Relaxed structures from a DFT study of the aqueous cleavage of the Si-N bond of Si(OH)3-NHSiH3 (a cluster model of silicon nitride) by NH2OH (by its O); 3 further explicit waters

They can include metastable forms and fragments. Learned potentials proposed many of the starting structures.

The reactants' complex (16 H, 2 N, 7 O and 2 Si atoms, singlet), relaxed in B3LYP-D4 in a continuum of water:
27
pbc="F F F"
O -1.197 0.17 0.133
Si -0.014 0.851 1.074
O 0.16 2.362 0.478
O 1.324 -0.093 1.001
N -0.369 0.959 2.741
Si 0.152 -0.08 4.026
O -1.154 1.115 -2.402
N -0.569 2.397 -2.157
O -1.079 -2.509 -0.07
O 1.414 -1.881 -1.044
O 0.824 -0.58 -3.342
H -1.248 -0.824 0.114
H -0.075 2.478 -0.494
H 1.424 -0.723 0.244
H -0.152 -2.474 -0.407
H -0.036 -1.51 3.671
H -0.661 0.239 5.225
H 1.587 0.104 4.371
H -0.985 1.724 3.021
H -1.261 3.088 -2.466
H 0.22 2.47 -2.807
H -1.255 0.715 -1.499
H -1.021 -2.957 0.788
H 1.245 -1.449 -1.923
H 2.188 -2.452 -1.164
H 0.08 0.012 -3.077
H 0.457 -1.151 -4.034

The products' complex (16 H, 2 N, 7 O and 2 Si atoms, singlet), relaxed in B3LYP-D4 in a continuum of water:
27
pbc="F F F"
O -1.768 0.782 -1.415
Si -0.473 -0.019 -0.846
O -0.18 -1.3 -1.808
O 0.828 0.953 -0.776
N 3.09 -0.118 0.233
Si 2.761 -1.448 1.329
O -0.712 -0.49 0.739
N -1.721 -1.489 0.977
O 0.377 3.522 0.151
O -2.315 3.104 -0.176
O -2.142 -3.104 -1.268
H -2.043 1.618 -0.947
H -0.852 -2.027 -1.792
H 0.632 2.637 -0.203
H 3.579 0.672 0.662
H 3.991 -2.121 1.825
H 2.018 -0.899 2.484
H 1.94 -2.439 0.598
H 3.615 -0.378 -0.606
H -1.318 -2.078 1.712
H -2.498 -0.987 1.419
H 0.742 4.161 -0.48
H -1.377 3.366 0.006
H -2.725 3.004 0.697
H 1.689 0.565 -0.395
H -2.985 -2.901 -1.702
H -2.151 -2.585 -0.418

An intermediate (16 H, 2 N, 7 O and 2 Si atoms, singlet), relaxed in B3LYP-D4 in a continuum of water:
27
pbc="F F F"
O -1.636 1.833 -0.265
Si -0.194 0.991 -0.352
O 0.721 1.268 -1.74
O 0.264 -0.106 0.731
N -1.195 -0.368 -1.428
Si -2.156 -1.53 -0.447
O 0.671 2.406 0.538
N 1.509 1.967 1.556
O 1.742 -2.151 0.029
O 2.138 -1.076 -2.524
O -0.906 -0.377 3.109
H -1.592 2.62 0.297
H 1.366 1.982 -1.633
H 1.323 0.926 1.628
H -1.783 0.115 -2.117
H -1.255 -2.608 0
H -2.775 -0.811 0.681
H -3.211 -2.085 -1.326
H -0.505 -0.886 -1.986
H 2.498 2.147 1.327
H 1.282 2.441 2.441
H 1.164 -2.928 0.022
H 1.149 -1.388 0.317
H 1.706 -0.213 -2.356
H 2.043 -1.544 -1.663
H -0.506 -0.276 2.199
H -1.862 -0.349 2.959

An intermediate (16 H, 2 N, 7 O and 2 Si atoms, singlet), relaxed in B3LYP-D4 in a continuum of water:
27
pbc="F F F"
O -2.275 1.61 -0.481
Si -0.821 0.917 -0.03
O 0.581 1.313 -0.821
O -0.789 -0.449 0.954
N -1.274 -0.434 -1.509
Si -2.424 -1.743 -1.082
O -0.645 2.1 1.238
N 0.572 2.078 1.988
O 1.603 -1.913 0.571
O 2.703 0.294 1.794
O 1.619 -0.998 -1.994
H -2.507 2.39 0.046
H 1.011 0.615 -1.36
H 1.028 2.976 1.796
H -1.631 0.12 -2.295
H -3.066 -2.209 -2.334
H -1.653 -2.847 -0.479
H -3.454 -1.217 -0.167
H -0.398 -0.848 -1.859
H 0.284 2.129 2.97
H 3.338 0.739 1.213
H 2.105 -1.186 1.017
H 0.677 -1.611 0.685
H 1.902 0.898 1.805
H -0.716 -0.261 1.902
H 2.468 -1.036 -2.457
H 1.761 -1.426 -1.109
